Relaxed structures from a DFT study of P on Si's site next to a vacancy of O in SiO2 (P3221)

They can include metastable forms and reference structures, such as a clean host or a free molecule. Learned potentials proposed many of the starting structures, and made any amorphous part.

A periodic cell (O95PSi47, charge +1), relaxed in HSE06:
143
Lattice="-12.4556 4.3147 0 -2.4911 -12.9442 0 7.4733 4.3147 10.9336" pbc="T T T"
Si -6.116 -2.122 0.021
Si -1.17 -2.073 0.014
Si -11.141 -2.019 0.005
Si -8.661 2.246 0.014
Si -3.602 -6.515 0.097
O -12.46 -5.954 0.639
O -4.834 -10.364 0.709
O -9.716 -1.803 0.713
O -4.738 -1.708 0.744
O -12.214 2.513 0.746
O -7.274 2.593 0.747
O -2.345 -11.037 0.828
O -7.383 -6.196 0.805
O -2.33 -6.006 0.936
O -4.84 -6.883 1.048
O -9.971 -6.758 0.969
O -7.22 -2.532 1.123
O -2.258 -2.541 1.102
O -12.256 -2.438 1.095
O -9.731 1.761 1.111
O -4.806 1.779 1.066
Si -3.721 -10.836 1.746
Si -6.218 -6.611 1.837
Si -11.312 -6.458 1.78
Si -8.644 -2.273 1.822
Si -3.662 -2.231 1.822
Si -11.134 2.038 1.848
Si -6.197 2.06 1.825
Si -1.162 -6.521 1.922
O -11.789 -7.802 2.509
O -9.138 -3.639 2.52
O -4.174 -3.595 2.503
O -6.687 0.689 2.508
O -1.604 0.719 2.458
O -6.621 -7.969 2.603
O -1.59 -7.933 2.572
O 0.844 -3.635 2.564
O -11.147 -5.266 2.842
O -3.443 -9.725 2.854
O -6.026 -5.419 2.901
O -3.481 -1.079 2.932
O -8.525 -1.13 2.952
O 1.496 -1.127 2.967
O -6.026 3.189 2.959
O -0.976 -5.44 3.089
Si -10.126 -4.267 3.625
Si -5.08 -4.329 3.611
Si -7.588 -0.022 3.642
Si -2.555 0.048 3.6
Si -7.605 -8.648 3.685
Si -2.547 -8.648 3.656
Si -0.066 -4.28 3.728
Si -10.043 4.298 3.686
O -8.569 -7.537 4.337
O -3.506 1.163 4.269
O -3.531 -7.591 4.364
O -6.011 -3.248 4.358
O -1.041 -3.165 4.358
O -10.956 -3.106 4.372
O -8.522 1.062 4.375
O 1.456 1.002 4.48
O -9.266 -5.059 4.728
O -4.116 -5.042 4.687
O -6.634 -0.717 4.744
O -1.633 -0.62 4.737
O -9.001 3.599 4.717
O -1.639 -9.393 4.752
O 0.879 -4.912 4.874
O -4.245 3.61 4.855
Si -3.672 -6.391 5.439
Si -8.705 -6.381 5.452
Si 1.342 -6.308 5.535
Si -6.159 -2.08 5.451
Si -1.184 -1.991 5.452
Si -8.634 2.216 5.493
Si -3.689 2.232 5.467
Si 1.316 2.219 5.528
O -7.272 -6.07 6.127
O -2.258 2.523 6.14
O -2.254 -6.141 6.153
O -4.76 -1.789 6.193
O 0.231 -1.732 6.16
O 2.736 2.505 6.227
O -9.718 -1.737 6.315
O -7.246 2.307 6.319
O -4.772 -6.779 6.555
O 0.247 -6.82 6.6
O -7.231 -2.558 6.562
O 2.689 -2.493 6.567
O -2.254 -2.44 6.574
O -4.716 1.666 6.587
O 0.232 1.818 6.645
O -7.23 6.084 6.607
Si -6.201 -6.517 7.246
Si -1.193 -6.583 7.281
Si -8.614 -2.309 7.336
Si -3.669 -2.218 7.293
Si 1.268 -2.239 7.275
Si 3.809 2.022 7.329
Si -1.217 2.088 7.287
Si -6.092 1.94 7.383
O -1.657 -7.954 7.986
O -9.122 -3.677 8.002
O -4.122 -3.592 8.015
O 0.762 -3.603 7.971
O 3.337 0.645 8.015
O -1.721 0.731 7.988
O -4.175 5.074 7.979
O -6.434 0.586 8.256
O -1.11 -5.409 8.386
O -6.073 -5.328 8.351
O -3.573 -1.084 8.439
O 1.396 -1.099 8.403
O -5.942 3.166 8.415
O -1.124 3.266 8.382
O -8.322 -1.246 8.547
O 3.949 3.163 8.46
Si 2.391 -8.66 9.134
Si -5.072 -4.313 9.08
Si -0.174 -4.302 9.083
Si 2.461 -0.131 9.12
Si -2.619 0.03 9.118
Si -5.057 4.329 9.102
Si -0.097 4.281 9.095
Si -7.336 -0.234 9.299
O 1.461 -7.53 9.805
O -1.117 -3.213 9.807
O -5.995 -3.123 9.802
O -6.016 5.401 9.828
O -3.576 1.097 9.856
O -0.968 5.398 9.862
O 3.466 -1.051 9.991
O 1.634 0.91 10.02
O 0.845 3.463 10.111
O -4.224 -5.035 10.228
O 0.771 -5.008 10.184
O -1.639 -0.659 10.197
O -4.084 3.664 10.203
O 4.327 -3.586 10.289
O 5.836 3.622 10.255
P -6.267 -1.92 10.738
Si 1.243 -6.368 10.898
Si -1.274 -2.052 10.913

A periodic cell (O95PSi47, net moment 1 μB), relaxed in HSE06:
143
Lattice="-12.4556 4.3147 0 -2.4911 -12.9442 0 7.4733 4.3147 10.9336" pbc="T T T"
Si -6.132 -10.672 0.018
P -13.913 -6.623 0.027
Si -8.766 -6.39 0.008
Si -3.724 -6.404 0.004
Si -6.176 -2.068 0.004
O -4.701 -10.39 0.694
O -9.757 -1.821 0.716
O -4.761 -1.783 0.716
O -12.214 2.524 0.726
O -7.217 2.536 0.697
O -2.334 -6.127 0.762
O -10.004 -6.814 0.95
O -12.605 -6.234 0.868
O -7.427 -6.163 0.868
O -4.869 -6.833 1.049
O -12.274 -2.525 1.072
O -7.256 -2.539 1.106
O -2.26 -2.523 1.092
O -9.71 1.829 1.118
O -4.722 1.813 1.13
Si -3.588 -10.779 1.826
Si -11.332 -6.593 1.822
Si -1.217 -6.583 1.83
Si -8.675 -2.278 1.82
Si -3.668 -2.234 1.814
Si -11.135 2.052 1.831
Si -6.156 2.062 1.82
Si -6.233 -6.586 1.864
O -9.173 -3.637 2.526
O -4.155 -3.59 2.531
O -11.598 0.664 2.504
O -6.659 0.698 2.516
O -1.603 0.753 2.486
O -11.632 -7.961 2.611
O -6.623 -7.952 2.618
O -1.68 -7.938 2.562
O -11.112 -5.384 2.865
O -6.018 -5.409 2.943
O -1.045 -5.415 2.928
O -8.517 -1.119 2.931
O -3.487 -1.06 2.902
O -6.04 3.213 2.944
O -3.661 -9.646 3.012
O 1.445 -1.131 2.978
Si -10.143 -4.33 3.612
Si -5.089 -4.295 3.638
Si -0.097 -4.317 3.622
Si -7.585 -0.01 3.633
Si -2.537 0.045 3.595
Si -7.599 -8.652 3.691
Si -2.632 -8.605 3.682
Si -10.077 4.271 3.716
O -11.061 -3.22 4.333
O -6.049 -3.202 4.327
O -1.022 -3.187 4.295
O -8.538 1.074 4.348
O -3.497 1.11 4.334
O -8.547 -7.548 4.378
O -3.516 -7.471 4.399
O 1.438 1.063 4.41
O -9.228 -5.052 4.725
O -1.592 -0.655 4.701
O -1.69 -9.344 4.764
O -4.148 -4.956 4.768
O 0.814 -5.009 4.758
O -6.642 -0.687 4.755
O -9.138 3.574 4.826
O -4.225 3.584 4.834
Si -1.141 -2.026 5.408
Si -8.692 -6.373 5.471
Si 1.283 -6.382 5.457
Si -3.674 -6.31 5.497
Si -6.17 -2.059 5.456
Si -8.656 2.191 5.505
Si -3.678 2.22 5.486
Si 1.295 2.254 5.491
O 0.279 -1.798 6.132
O -7.272 -6.066 6.173
O -2.262 -6.051 6.223
O -9.743 -1.819 6.156
O -4.751 -1.819 6.174
O -7.232 2.387 6.227
O -2.264 2.531 6.19
O 2.722 2.541 6.183
O -2.222 -2.472 6.512
O -4.767 -6.768 6.589
O 0.219 -6.833 6.581
O 2.728 -2.588 6.617
O -7.249 -2.531 6.557
O -4.727 1.692 6.6
O 0.235 1.81 6.619
O -7.248 6.115 6.608
Si -3.636 -2.275 7.246
Si -1.193 -6.571 7.31
Si -6.191 -6.509 7.288
Si -8.668 -2.273 7.267
Si 1.297 -2.276 7.286
Si -6.133 1.979 7.337
Si -1.198 2.067 7.304
Si 3.782 2.07 7.303
O -4.028 -3.699 7.902
O -1.689 -7.95 7.981
O 3.308 -7.945 7.986
O 0.77 -3.619 7.998
O -1.686 0.695 7.985
O 3.292 0.7 7.989
O -4.162 5.071 8.005
O -6.571 0.648 8.143
O 3.933 -5.425 8.376
O -6.04 -5.333 8.391
O -3.515 -1.145 8.39
O 1.426 -1.107 8.39
O -5.989 3.207 8.373
O -1.08 3.216 8.428
O 3.918 3.218 8.428
O -1.044 -5.454 8.461
Si -5.005 -4.282 9.044
Si 2.385 -8.63 9.119
Si -0.121 -4.325 9.14
Si -2.607 -0.019 9.095
Si 2.37 -0.014 9.101
Si -5.074 4.316 9.098
Si -0.122 4.312 9.115
Si -7.588 -0.074 9.17
O -5.79 -2.996 9.639
O 1.467 -7.525 9.842
O -3.561 1.061 9.819
O 1.445 1.078 9.837
O -6.019 5.39 9.835
O -1.042 5.429 9.822
O 3.937 -3.282 9.868
O -1.07 -3.24 9.852
O -4.16 -4.993 10.217
O 0.845 -4.998 10.239
O -1.645 -0.692 10.2
O 3.322 -0.735 10.181
O -4.129 3.604 10.193
O 0.814 3.607 10.222
O 5.837 3.609 10.206
O -6.757 -0.866 10.332
Si -3.695 2.235 10.919
Si 6.301 2.249 10.932
Si -1.17 6.592 10.93

A periodic cell (O95PSi47, net moment 1 μB), relaxed in HSE06:
143
Lattice="-12.4556 4.3147 0 -2.4911 -12.9442 0 7.4733 4.3147 10.9336" pbc="T T T"
Si -3.643 -6.418 0.027
Si -6.162 -2.071 0.009
Si -11.165 -2.043 0.006
Si -8.665 2.25 0.013
P -13.623 -6.325 0.051
Si -1.217 -2.022 0.057
O -12.083 -6.092 0.484
O -4.729 -10.416 0.696
O -7.208 -6.108 0.68
O -9.748 -1.763 0.72
O -4.755 -1.786 0.738
O -7.251 2.522 0.728
O -12.232 2.551 0.73
O -2.248 -6.067 0.75
O -9.681 -6.852 1.118
O -4.733 -6.839 1.135
O -12.228 -2.538 1.116
O -7.254 -2.51 1.108
O -9.745 1.789 1.117
O -4.748 1.818 1.093
O -2.266 -2.458 1.201
Si -11.132 -6.545 1.74
Si -3.705 -10.993 1.842
Si -6.17 -6.591 1.816
Si -1.183 -6.579 1.847
Si -8.669 -2.236 1.821
Si -11.161 2.065 1.831
Si -6.162 2.052 1.82
Si -3.72 -2.281 1.871
O -11.717 -7.871 2.437
O -6.672 -7.959 2.496
O -1.701 -7.945 2.524
O -4.19 -3.697 2.483
O -9.142 -3.605 2.523
O 0.809 -3.611 2.537
O -6.627 0.675 2.516
O -1.964 0.697 2.562
O -11.048 -5.37 2.841
O -3.532 -9.789 2.947
O -8.527 -1.084 2.941
O 1.438 -1.088 2.94
O -6.068 -5.456 2.958
O -1.019 -5.449 2.981
O -6.039 3.193 2.953
O -3.675 -1.207 3.073
Si -7.572 -8.655 3.639
Si -2.623 -8.662 3.643
Si -5.109 -4.355 3.636
Si -10.094 -4.314 3.611
Si -7.567 0.003 3.642
Si -10.077 4.349 3.606
Si -0.098 -4.321 3.665
Si -2.755 -0.057 3.729
O -11.007 -3.213 4.35
O -6.023 -3.227 4.334
O -8.483 1.126 4.346
O -8.493 -7.561 4.378
O -3.569 -7.573 4.371
O -1.058 -3.239 4.368
O 1.449 1.111 4.352
O -3.693 0.991 4.511
O -9.181 -5.058 4.71
O -4.115 3.589 4.722
O -9.086 3.663 4.677
O -1.657 -9.316 4.76
O -4.172 -5.043 4.752
O 0.865 -4.996 4.77
O -6.651 -0.71 4.76
O -1.712 -0.718 4.77
Si -8.632 2.311 5.428
Si -8.662 -6.383 5.463
Si -3.701 -6.403 5.475
Si 1.321 -6.374 5.471
Si -6.16 -2.077 5.454
Si -1.202 -2.072 5.471
Si -3.691 2.252 5.511
Si 1.32 2.269 5.469
O -2.231 2.485 6.148
O -7.221 2.602 6.149
O -7.253 -6.069 6.182
O -2.279 -6.132 6.18
O -9.722 -1.808 6.205
O -4.744 -1.813 6.174
O 0.227 -1.789 6.154
O 2.746 2.528 6.171
O 2.738 -2.445 6.537
O -4.778 -6.829 6.603
O 0.229 -6.835 6.562
O -7.229 -2.555 6.563
O -2.253 -2.546 6.598
O 0.263 1.804 6.594
O -7.231 6.107 6.589
O -4.734 1.933 6.694
Si -1.185 -6.565 7.282
Si -6.197 -6.531 7.311
Si -8.635 -2.284 7.298
Si -3.671 -2.242 7.297
Si 1.312 -2.235 7.257
Si -6.2 2.148 7.309
Si -1.168 2.064 7.284
Si 3.803 2.06 7.296
O -6.706 0.762 7.948
O 3.332 -7.959 8.006
O -1.65 -7.919 8.015
O -4.156 -3.581 8.047
O 0.863 -3.611 7.968
O -1.631 0.712 8.022
O 3.315 0.696 7.998
O -4.221 5.072 8.041
O 4.005 -5.458 8.428
O -6.048 -5.358 8.414
O -1.034 -5.388 8.373
O -3.526 -1.054 8.371
O 1.422 -1.084 8.379
O -1.057 3.246 8.376
O 3.937 3.211 8.417
O -6.12 3.28 8.453
Si 2.373 -8.622 9.123
Si -5.092 -4.288 9.144
Si -0.085 -4.298 9.082
Si -7.498 -0.035 9.095
Si -2.593 0.022 9.115
Si 2.395 -0.028 9.106
Si -0.105 4.317 9.109
Si -5.147 4.356 9.154
O 1.433 -7.504 9.794
O -1.027 -3.191 9.781
O -3.529 1.128 9.816
O -1.041 5.409 9.834
O -6.027 -3.183 9.89
O 1.483 1.056 9.868
O -6.082 5.438 9.89
O 4.045 -3.347 9.955
O -6.356 -0.738 10.028
O -4.169 -5.013 10.244
O 0.839 -4.989 10.207
O 3.344 -0.799 10.156
O -1.679 -0.69 10.239
O -4.198 3.632 10.241
O 0.83 3.588 10.201
O 5.778 3.647 10.268
Si 1.321 -6.352 10.923
Si -1.161 -2.055 10.915

A periodic cell (O95PSi47, charge -1), relaxed in HSE06:
143
Lattice="-12.4556 4.3147 0 -2.4911 -12.9442 0 7.4733 4.3147 10.9336" pbc="T T T"
Si -11.162 -2.055 0.048
Si -6.082 -1.945 0.036
Si -8.66 2.181 0.011
Si -6.166 -10.714 0.065
Si -3.474 -6.333 0.247
O -7.225 -6.181 0.643
O -12.25 -6.146 0.584
O -7.242 2.506 0.699
O -4.747 -10.412 0.765
O -9.747 -1.745 0.756
O -4.744 -1.57 0.839
O -12.229 2.373 0.764
O -9.746 -6.853 1.011
O -2.263 -11.147 1.13
O -12.216 -2.575 1.128
O -7.224 -2.357 1.085
O -2.311 -2.431 1.08
O -9.726 1.666 1.113
O -4.713 -6.81 1.176
O -2.194 -6.044 1.202
O -4.742 1.841 1.208
Si -11.161 -6.532 1.713
Si -6.172 -6.571 1.799
Si -8.636 -2.203 1.83
Si -6.192 2.1 1.845
Si -3.676 -10.913 1.862
Si -3.688 -2.199 1.877
Si -11.124 1.98 1.875
Si -1.012 -6.727 2.149
O -1.625 -8.216 2.453
O -11.615 -7.86 2.498
O -6.634 -7.932 2.532
O -8.993 -3.639 2.465
O -4.272 -3.565 2.501
O -1.663 0.637 2.518
O -6.693 0.748 2.545
O -10.996 -5.322 2.757
O 0.885 -3.629 2.761
O -6.146 -5.365 2.87
O 1.507 -1.066 2.856
O -6.102 3.29 2.926
O -3.565 -9.826 3.048
O -8.526 -1.076 2.985
O -3.47 -1.17 3.093
O -0.561 -6.076 3.532
Si -10.059 -4.248 3.523
Si -7.581 -8.622 3.638
Si -5.207 -4.284 3.608
Si -10.027 4.336 3.598
Si -2.561 -8.714 3.661
Si -2.482 -0.068 3.715
Si -7.569 0.02 3.68
O -10.936 -3.057 4.081
O -3.411 -7.504 4.302
O -8.456 -7.5 4.378
P 0.927 -3.776 4.419
O -6.147 -3.234 4.385
O 1.481 1.08 4.352
O -3.389 1.006 4.496
O -8.485 1.083 4.464
O -9.265 -5.017 4.703
O -4.266 -5.038 4.67
O -1.442 -0.793 4.709
O -6.535 -0.665 4.699
O -4.168 3.528 4.692
O -9.066 3.633 4.68
O -1.671 -9.373 4.833
Si 0.783 -6.106 4.812
O -0.645 -3.371 4.791
Si -3.812 -6.396 5.4
Si -8.733 -6.331 5.45
Si -6.338 -2.06 5.486
Si -3.648 2.24 5.498
Si 1.294 2.193 5.502
Si -8.632 2.316 5.495
Si -1.075 -2.054 5.65
O -0.165 -6.654 6.04
O 2.255 -5.924 6.044
O -7.185 2.591 6.157
O -2.265 2.623 6.225
O -5.012 -7.005 6.292
O -7.391 -5.982 6.264
O -4.979 -1.928 6.341
O 2.659 2.447 6.302
O -2.646 -5.994 6.414
O -7.624 -2.329 6.399
O -2.375 -2.443 6.523
O 0.18 1.682 6.543
O -7.306 6.07 6.526
O 0.168 -1.597 6.579
O -4.732 1.799 6.608
O 2.787 -2.285 6.691
Si -1.297 -6.485 7.136
Si -9.075 -2.001 7.097
Si -6.256 -6.607 7.222
Si -3.756 -2.254 7.329
Si -6.169 2.061 7.292
Si -1.188 2.068 7.287
Si 3.804 2.031 7.353
Si 1.39 -2.157 7.478
O -1.607 -7.883 7.907
O -6.702 0.699 7.95
O 3.098 -7.685 7.969
O -1.729 0.728 7.983
O -4.248 4.999 7.978
O -4.082 -3.607 8.133
O 0.975 -3.594 8.07
O 3.425 0.669 8.125
O -5.892 -5.497 8.323
O -0.918 -5.404 8.271
O 3.684 -5.16 8.253
O -3.603 -1.049 8.39
O -0.942 3.212 8.387
O 3.994 3.215 8.425
O -6.048 3.171 8.455
O 1.612 -1.135 8.707
Si -0.009 4.347 9.041
Si 2.406 -8.577 9.106
Si -5.068 -4.388 9.134
Si -0.032 -4.343 9.076
Si -7.665 0.015 9.059
Si -2.625 0.008 9.107
Si -5.124 4.295 9.136
Si 2.581 -0.008 9.322
O -1.026 -3.265 9.753
O -6.073 5.388 9.838
O -0.986 5.389 9.79
O -6.105 -3.394 9.853
O -3.514 1.102 9.87
O 1.433 -7.637 9.984
O 4.188 -3.15 10.03
O -6.748 -0.902 10.017
O 1.649 1.117 9.997
O -1.638 -0.733 10.144
O 5.944 3.634 10.125
O 0.967 3.668 10.126
O 0.825 -5.074 10.228
O -4.167 3.617 10.243
O -4.186 -5.083 10.281
O 3.579 -0.643 10.422
Si -6.223 -2.147 10.869
Si -1.17 -2.099 10.856
Si 6.289 2.262 10.924

A periodic cell (O95PSi47, charge +1), relaxed in DD-r2SCAN (41.7% exact exchange):
143
Lattice="-12.2604 4.2471 0 -2.4521 -12.7414 0 7.3562 4.2471 10.7833" pbc="T T T"
Si -6.014 -2.059 0.022
Si -10.946 -1.966 0.007
Si -1.144 -2.019 0.019
Si -8.514 2.223 0.015
Si -3.521 -6.38 0.104
O -4.709 -10.204 0.644
O -12.214 -5.871 0.589
O -7.196 -6.089 0.727
O -9.507 -1.77 0.662
O -4.608 -1.697 0.687
O -11.975 2.477 0.692
O -7.103 2.52 0.694
O -2.258 -10.861 0.869
O -2.217 -5.883 0.873
O -9.752 -6.641 1.005
O -4.694 -6.767 1.109
O -2.168 -2.504 1.143
O -11.997 -2.421 1.128
O -9.532 1.729 1.142
O -4.671 1.743 1.112
O -7.055 -2.493 1.159
Si -3.66 -10.694 1.722
Si -6.108 -6.529 1.812
Si -11.122 -6.382 1.756
Si -8.496 -2.261 1.802
Si -3.595 -2.229 1.802
Si -10.952 1.982 1.823
Si -6.086 1.989 1.811
Si -1.12 -6.445 1.893
O -11.616 -7.733 2.432
O -9.027 -3.624 2.447
O -4.141 -3.592 2.426
O -1.621 0.661 2.386
O -6.563 -7.892 2.511
O -1.612 -7.856 2.468
O 0.793 -3.619 2.492
O -6.6 0.621 2.452
O -11.008 -5.227 2.847
O -3.435 -9.621 2.863
O -5.977 -5.38 2.915
O -3.469 -1.111 2.938
O -8.422 -1.158 2.958
O 1.44 -1.148 2.964
O -5.974 3.09 2.964
O -0.974 -5.417 3.097
Si -7.521 -8.518 3.629
Si -2.548 -8.508 3.594
Si -5.044 -4.26 3.564
Si -9.998 -4.202 3.578
Si -7.503 -0.026 3.605
Si -2.553 0.038 3.552
Si -9.916 4.231 3.632
Si -0.094 -4.221 3.68
O -8.462 -7.384 4.242
O -3.508 -7.415 4.247
O -5.958 -3.144 4.25
O -3.482 1.174 4.186
O -1.065 -3.097 4.266
O -10.815 -3.022 4.279
O -8.425 1.088 4.277
O 1.402 1.045 4.36
O -1.645 -9.183 4.721
O -9.137 -4.938 4.704
O -4.096 -4.91 4.676
O -6.574 -0.662 4.745
O -1.632 -0.581 4.7
O -8.896 3.583 4.697
O 0.85 -4.794 4.841
O -4.194 3.593 4.809
Si -8.559 -6.263 5.379
Si -3.612 -6.266 5.362
Si -6.058 -2.029 5.385
Si -1.158 -1.949 5.375
Si -8.493 2.2 5.424
Si -3.616 2.224 5.389
Si 1.304 2.22 5.44
Si 1.33 -6.189 5.461
O -7.118 -5.981 6.015
O -2.182 -6.042 6.03
O 0.277 -1.721 6.022
O -2.172 2.497 6.011
O -4.639 -1.766 6.068
O 2.737 2.477 6.091
O -9.519 -1.717 6.191
O -7.088 2.271 6.192
O -4.656 -6.694 6.499
O 0.278 -6.712 6.547
O -7.068 -2.539 6.523
O 2.692 -2.467 6.53
O -2.171 -2.404 6.531
O -4.59 1.657 6.536
O -7.078 5.983 6.549
O 0.274 1.79 6.583
Si -6.093 -6.454 7.15
Si -1.174 -6.507 7.18
Si -8.47 -2.304 7.241
Si -3.602 -2.21 7.196
Si 1.25 -2.242 7.171
Si -1.186 2.027 7.178
Si 3.751 1.965 7.219
Si -5.984 1.886 7.285
O -1.669 -7.878 7.833
O 0.717 -3.602 7.821
O 3.237 0.589 7.844
O -1.725 0.666 7.812
O -4.138 4.935 7.834
O 3.247 -7.912 7.864
O -4.085 -3.581 7.871
O -6.341 0.522 8.104
O -1.133 -5.373 8.311
O -5.994 -5.307 8.282
O 1.327 -1.134 8.32
O -1.13 3.149 8.314
O -3.55 -1.108 8.361
O -5.885 3.071 8.353
O 3.852 3.065 8.378
O 4.039 -5.516 8.465
Si 2.311 -8.532 9.011
Si -5.014 -4.261 8.964
Si -0.212 -4.242 8.958
Si 2.371 -0.127 8.982
Si -2.606 0.032 8.979
Si -0.134 4.211 8.972
Si -5.015 4.256 8.986
Si -7.234 -0.247 9.174
O 1.39 -7.383 9.632
O -5.93 -3.067 9.644
O -1.134 -3.122 9.629
O -3.538 1.131 9.671
O -5.957 5.359 9.657
O -1.008 5.351 9.673
O 1.55 0.955 9.811
O 3.369 -0.981 9.9
O 0.801 3.478 10.039
O -4.164 -4.916 10.133
O 0.717 -4.896 10.087
O 4.254 -3.495 10.117
O -1.635 -0.6 10.082
O -4.055 3.65 10.116
O 5.705 3.603 10.157
P -6.157 -1.885 10.594
Si 1.227 -6.252 10.751
Si -1.233 -1.99 10.755

A periodic cell (O95PSi47, net moment 1 μB), relaxed in DD-r2SCAN (41.7% exact exchange):
143
Lattice="-12.2604 4.2471 0 -2.4521 -12.7414 0 7.3562 4.2471 10.7833" pbc="T T T"
Si -6.019 -10.478 0.017
P -13.735 -6.52 0.041
Si -8.619 -6.256 0
Si -6.057 -2.007 0.002
Si -8.49 2.271 -0.001
O -4.575 -10.221 0.643
O -2.23 -6.023 0.698
O -9.538 -1.78 0.661
O -4.626 -1.747 0.662
O -11.965 2.487 0.669
O -7.051 2.503 0.654
O -7.262 -6.062 0.813
O -12.42 -6.177 0.852
O -9.823 -6.69 0.957
O -4.73 -6.72 1.072
O -12.015 -2.477 1.1
O -7.081 -2.5 1.131
O -2.164 -2.494 1.103
O -9.503 1.799 1.144
O -4.596 1.78 1.15
Si -3.491 -10.613 1.784
Si -11.159 -6.518 1.802
Si -6.113 -6.5 1.835
Si -1.172 -6.492 1.801
Si -8.515 -2.264 1.793
Si -3.581 -2.212 1.781
Si -10.942 2 1.804
Si -6.039 2.008 1.796
O -9.053 -3.62 2.445
O -11.436 0.619 2.434
O -6.572 0.646 2.445
O -1.545 0.715 2.408
O -6.533 -7.867 2.542
O -1.667 -7.845 2.483
O -4.101 -3.559 2.461
O -11.449 -7.892 2.556
O -5.937 -5.356 2.94
O -1.052 -5.36 2.925
O -10.973 -5.336 2.863
O -8.402 -1.143 2.931
O -3.422 -1.06 2.878
O -5.961 3.12 2.943
O -3.619 -9.524 2.989
O 1.399 -1.15 2.971
Si -2.486 0.063 3.529
Si -7.499 -8.513 3.64
Si -2.612 -8.46 3.622
Si -10.013 -4.257 3.557
Si -5.026 -4.216 3.586
Si -0.12 -4.241 3.574
Si -7.488 -0.008 3.584
Si -9.939 4.199 3.674
O -10.915 -3.122 4.228
O -5.973 -3.102 4.227
O -1.029 -3.09 4.201
O -3.436 1.154 4.216
O -8.432 -7.382 4.271
O -3.482 -7.3 4.285
O -8.429 1.099 4.252
O 1.398 1.092 4.307
O -1.683 -9.146 4.731
O -9.105 -4.924 4.694
O 0.781 -4.882 4.731
O -4.096 -4.822 4.739
O -6.559 -0.629 4.732
O -1.573 -0.593 4.672
O -9.022 3.553 4.814
O -4.175 3.578 4.808
Si -1.104 -1.964 5.336
Si 1.279 -6.255 5.376
Si -8.538 -6.244 5.39
Si -3.593 -6.179 5.413
Si -6.055 -1.999 5.381
Si -8.504 2.172 5.436
Si -3.592 2.216 5.4
Si 1.296 2.252 5.408
O -7.105 -5.963 6.045
O -9.535 -1.791 6.017
O -4.623 -1.781 6.048
O 0.33 -1.769 6.013
O -2.167 -5.953 6.092
O -7.065 2.343 6.106
O -2.17 2.51 6.063
O 2.736 2.513 6.05
O -4.635 -6.656 6.528
O 0.274 -6.725 6.53
O -7.081 -2.494 6.504
O -2.135 -2.425 6.466
O -4.593 1.657 6.527
O -7.081 6.023 6.549
O 2.739 -2.56 6.571
O 0.29 1.792 6.563
Si -1.153 -6.487 7.208
Si -6.072 -6.424 7.18
Si -8.517 -2.261 7.157
Si 1.295 -2.266 7.189
Si -3.562 -2.248 7.151
Si -6.007 1.917 7.231
Si -1.155 2.025 7.198
Si 3.741 2.02 7.195
O -1.677 -7.861 7.835
O 3.234 -7.863 7.831
O -3.994 -3.656 7.781
O -1.672 0.653 7.825
O 3.218 0.652 7.829
O -4.102 4.949 7.845
O 0.742 -3.607 7.852
O -6.47 0.584 7.995
O 3.839 -5.377 8.285
O -5.962 -5.287 8.309
O -3.48 -1.147 8.309
O 1.384 -1.13 8.314
O -5.897 3.109 8.294
O -1.08 3.134 8.35
O 3.833 3.131 8.345
O -1.05 -5.405 8.38
Si -4.959 -4.208 8.931
Si 2.323 -8.491 8.989
Si -0.145 -4.254 9.015
Si -7.492 -0.078 9.038
Si -2.584 0.001 8.961
Si 2.311 -0.006 8.968
Si -5.007 4.253 8.964
Si -0.14 4.253 8.991
O -5.759 -2.933 9.491
O -3.52 1.107 9.637
O -5.941 5.357 9.64
O -1.045 5.394 9.648
O 1.423 -7.358 9.663
O 3.864 -3.184 9.684
O -1.081 -3.139 9.668
O 1.401 1.11 9.656
O -4.116 -4.865 10.121
O 0.805 -4.872 10.143
O 3.255 -0.671 10.074
O -1.634 -0.621 10.088
O -4.078 3.609 10.096
O 0.784 3.601 10.123
O 5.724 3.599 10.1
O -6.695 -0.837 10.227
Si 3.717 -2.026 10.779
Si -3.609 2.239 10.768
Si 6.226 2.239 10.77
